Relaxed crystal structures

Ag2HfCl6 (P-31m), relaxed in rev-vdW-DF2:
{"group": "P-31m", "cell": {"a": 6.679, "c": 5.892}, "sites": [["Ag", "2c", "1/3", "2/3", 0], ["Hf", "1a", 0, 0, 0], ["Cl", "6k", 0.2998, 0, 0.2467]]}

HfNCl (R-3m), relaxed in rev-vdW-DF2:
{"group": "R-3m", "cell": {"a": 3.576, "c": 27.725}, "sites": [["Hf", "6c", 0, 0, 0.1196], ["N", "6c", 0, 0, 0.1976], ["Cl", "6c", 0, 0, 0.3878]]}

Cu2HfCl6 (P-3), relaxed in rev-vdW-DF2:
{"group": "P-3", "cell": {"a": 6.318, "c": 5.959}, "sites": [["Cu", "2d", "1/3", "2/3", 0.2307], ["Hf", "1a", 0, 0, 0], ["Cl", "6g", 0.3249, 0.0172, 0.2436]]}

Cu2HfI6 (P-3), relaxed in rev-vdW-DF2:
{"group": "P-3", "cell": {"a": 7.186, "c": 6.824}, "sites": [["Cu", "2d", "1/3", "2/3", 0.2176], ["Hf", "1a", 0, 0, 0], ["I", "6g", 0.3288, 0.0162, 0.2467]]}

Cu2HfBr6 (C2/m), relaxed in rev-vdW-DF2:
{"group": "C2/m", "cell": {"a": 6.79, "b": 11.663, "c": 6.301, "beta": 88.66}, "sites": [["Cu", "4i", 0.1924, 0, 0.428], ["Hf", "2a", 0, 0, 0], ["Br", "4i", 0.3329, 0, 0.7708], ["Br", "8j", 0.143, 0.1686, 0.233]]}

Lu2HfO4I2 (I4/mmm), relaxed in r2SCAN+rVV10:
{"group": "I4/mmm", "cell": {"a": 3.722, "c": 23.763}, "sites": [["Lu", "4e", 0, 0, 0.4005], ["Hf", "2a", 0, 0, 0], ["O", "8g", 0, 0.5, 0.0519], ["I", "4e", 0, 0, 0.1794]]}

HfNI (R-3m), relaxed in rev-vdW-DF2:
{"group": "R-3m", "cell": {"a": 3.691, "c": 31.513}, "sites": [["Hf", "6c", 0, 0, 0.1264], ["N", "6c", 0, 0, 0.1944], ["I", "6c", 0, 0, 0.3899]]}

K2HfI6 (R-3), relaxed in r2SCAN+rVV10:
{"group": "R-3", "cell": {"a": 8.127, "c": 19.279}, "sites": [["K", "6c", 0, 0, 0.2655], ["Hf", "3a", 0, 0, 0], ["I", "18f", 0.2306, 0.9094, 0.0845]]}

K2HfI6 (R-3), relaxed in rev-vdW-DF2:
{"group": "R-3", "cell": {"a": 8.118, "c": 19.246}, "sites": [["K", "6c", 0, 0, 0.2662], ["Hf", "3a", 0, 0, 0], ["I", "18f", 0.2318, 0.9097, 0.0849]]}

K2HfI6 (P-3), relaxed in rev-vdW-DF2:
{"group": "P-3", "cell": {"a": 7.987, "c": 6.693}, "sites": [["K", "2d", "2/3", "1/3", 0.1651], ["Hf", "1a", 0, 0, 0], ["I", "6g", 0.2315, 0.9028, 0.245]]}

Cs2HfI6 (P-3m1), relaxed in r2SCAN+rVV10:
{"group": "P-3m1", "cell": {"a": 8.132, "c": 6.755}, "sites": [["Cs", "2d", "1/3", "2/3", 0.2431], ["Hf", "1a", 0, 0, 0], ["I", "6i", 0.1653, 0.8347, 0.7591]]}

Rb2HfI6 (P-3), relaxed in rev-vdW-DF2:
{"group": "P-3", "cell": {"a": 8.044, "c": 6.644}, "sites": [["Rb", "2d", "2/3", "1/3", 0.2218], ["Hf", "1a", 0, 0, 0], ["I", "6g", 0.2028, 0.8696, 0.2444]]}
